Relaxed structures: Ge/Si0.25Ge0.75 on Ge0.875Sn0.125(001)

Each layer is strained to the substrate's lattice, and an alloy is one quasirandom cell.

Bulk Si0.25Ge0.75, strained in its (001) plane (24 Ge and 8 Si atoms), relaxed in r2SCAN+rVV10:
32
Lattice="8.1473 0 0 0 8.1473 0 0 0 10.9346" pbc="T T T"
Ge 4.084 4.111 0.658
Ge 8.138 4.08 0.692
Ge 4.08 8.11 0.652
Ge 8.142 8.141 0.686
Ge 2.043 4.079 2.049
Ge 6.105 4.103 2.081
Ge 2.047 8.143 2.055
Ge 6.101 8.119 2.087
Ge 2.033 6.107 3.435
Si 6.113 6.102 3.443
Ge 2.065 2.042 3.452
Ge 6.083 2.046 3.46
Ge 0 2.041 4.844
Si 4.074 2.068 4.818
Ge 4.097 6.079 4.789
Ge 8.123 6.106 4.814
Ge 4.082 0.02 6.128
Si 4.054 4.055 6.15
Si 0.018 4.086 6.179
Si 8.139 8.135 6.158
Si 2.043 4.078 7.467
Ge 6.102 4.101 7.495
Ge 2.016 8.142 7.487
Ge 6.131 8.119 7.518
Ge 2.032 2.068 8.843
Ge 6.115 2.041 8.867
Ge 2.064 6.078 8.858
Si 6.084 6.105 8.88
Ge 0 2.045 10.248
Ge 4.074 2.041 10.237
Si 4.098 6.106 10.208
Ge 8.123 6.102 10.217

A superlattice of the two layers (86 Ge and 10 Si atoms), relaxed in r2SCAN:
96
Lattice="8.1473 0 0 0 8.1473 0 0 0 33.1228" pbc="T T T"
Ge 4.079 0.026 0.698
Ge 4.079 4.046 0.695
Ge 8.142 4.074 0.715
Ge 8.143 8.146 0.718
Ge 2.042 -0.001 2.095
Ge 6.106 0.008 2.104
Ge 2.042 4.073 2.093
Ge 6.106 4.065 2.103
Ge 2.037 2.036 3.487
Ge 6.111 2.036 3.501
Ge 2.043 6.109 3.485
Ge 6.105 6.11 3.485
Ge 0.003 2.036 4.885
Ge 4.071 2.036 4.886
Ge 0.001 6.109 4.873
Ge 4.074 6.109 4.885
Ge 0.001 4.075 6.273
Ge 4.073 4.073 6.277
Ge 0.002 8.144 6.273
Ge 4.073 8.146 6.277
Ge 2.037 4.074 7.667
Ge 6.112 4.073 7.666
Ge 2.037 8.145 7.667
Ge 6.112 8.146 7.666
Ge 2.036 2.036 9.057
Ge 6.112 2.036 9.057
Ge 2.037 6.109 9.059
Ge 6.111 6.109 9.059
Ge 0.001 2.037 10.449
Ge 4.074 2.037 10.448
Ge 4.073 6.109 10.45
Ge 0.002 6.109 10.45
Ge 0.002 0 11.84
Ge 4.073 -0.001 11.84
Ge 0.002 4.072 11.842
Ge 4.072 4.073 11.843
Ge 2.037 0.002 13.235
Ge 2.036 4.071 13.239
Ge 6.112 4.074 13.232
Ge 6.111 8.146 13.229
Ge 2.038 2.034 14.635
Ge 6.109 2.035 14.619
Ge 2.035 6.113 14.626
Ge 6.113 6.112 14.623
Ge 4.082 2.036 16.02
Ge 8.138 2.033 16.016
Ge 4.075 6.113 16.012
Ge 8.146 6.115 16.02
Ge 8.138 0.004 17.42
Ge 4.079 4.078 17.404
Ge 8.141 4.071 17.4
Ge 4.082 8.144 17.41
Ge 2.041 0.01 18.791
Ge 2.033 4.066 18.779
Ge 6.113 4.098 18.804
Ge 6.106 8.126 18.829
Ge 2.058 2.044 20.196
Ge 6.088 2.051 20.197
Ge 2.031 6.107 20.152
Si 6.114 6.1 20.167
Si 4.075 2.071 21.546
Ge 4.095 6.078 21.509
Ge 8.123 6.105 21.536
Ge 8.145 2.043 21.584
Ge 4.081 0.02 22.851
Si 0.018 4.089 22.905
Si 4.053 4.057 22.873
Si 8.138 8.133 22.883
Si 2.042 4.08 24.187
Ge 6.102 4.103 24.216
Ge 2.015 8.141 24.209
Ge 6.13 8.118 24.24
Ge 6.116 2.043 25.584
Ge 2.031 2.07 25.558
Ge 2.064 6.077 25.574
Si 6.084 6.105 25.599
Ge 4.074 2.043 26.949
Si 4.097 6.105 26.919
Ge 8.123 6.099 26.933
Ge 0 2.05 26.965
Ge 4.084 4.113 28.304
Ge 4.078 8.109 28.291
Ge 8.145 8.141 28.327
Ge 8.138 4.082 28.351
Ge 2.05 4.083 29.701
Ge 6.097 4.104 29.735
Ge 2.049 8.139 29.695
Ge 6.1 8.118 29.717
Ge 2.074 2.036 31.087
Ge 6.075 2.033 31.097
Ge 2.04 6.113 31.089
Si 6.108 6.114 31.086
Ge 4.104 6.112 32.448
Ge 8.117 6.112 32.444
Ge 0.002 2.035 32.45
Si 4.074 2.034 32.462
